Relaxed crystal structures

YC (Pnma), relaxed in r2SCAN:
{"group": "Pnma", "cell": {"a": 6.5, "b": 5.079, "c": 7.665}, "sites": [["Y", "4c", 0.8913, 0.25, 0.0972], ["Y", "4c", 0.9365, 0.25, 0.6437], ["C", "8d", 0.2532, 0.0956, 0.1186]]}

YSi (Pnma), relaxed in r2SCAN:
{"group": "Pnma", "cell": {"a": 7.583, "b": 5.885, "c": 8.856}, "sites": [["Y", "4c", 0.9033, 0.25, 0.1068], ["Y", "4c", 0.9263, 0.25, 0.6408], ["Si", "8d", 0.2531, 0.0434, 0.1249]]}

YSi (Pnma), relaxed in r2SCAN:
{"group": "Pnma", "cell": {"a": 6.527, "b": 6.566, "c": 8.444}, "sites": [["Y", "4c", 0.2939, 0.25, 0.6707], ["Y", "4c", 0.9974, 0.25, 0.2977], ["Si", "8d", 0.1777, 0.0624, 0.9549]]}

YSn (Pnma), relaxed in r2SCAN:
{"group": "Pnma", "cell": {"a": 8.154, "b": 6.345, "c": 9.425}, "sites": [["Y", "4c", 0.9137, 0.25, 0.1201], ["Y", "4c", 0.9193, 0.25, 0.6297], ["Sn", "8d", 0.2511, 0.0097, 0.125]]}

Y3Tc (Pnma), relaxed in r2SCAN:
{"group": "Pnma", "cell": {"a": 7.422, "b": 9.222, "c": 6.323}, "sites": [["Y", "4c", 0.0482, 0.25, 0.1315], ["Y", "8d", 0.1762, 0.0653, 0.6588], ["Tc", "4c", 0.3871, 0.25, 0.9635]]}

Y2ScTc (Pnma), relaxed in r2SCAN:
{"group": "Pnma", "cell": {"a": 7.159, "b": 9.114, "c": 6.217}, "sites": [["Sc", "4c", 0.054, 0.25, 0.1405], ["Y", "8d", 0.1797, 0.0645, 0.6635], ["Tc", "4c", 0.3835, 0.25, 0.9886]]}
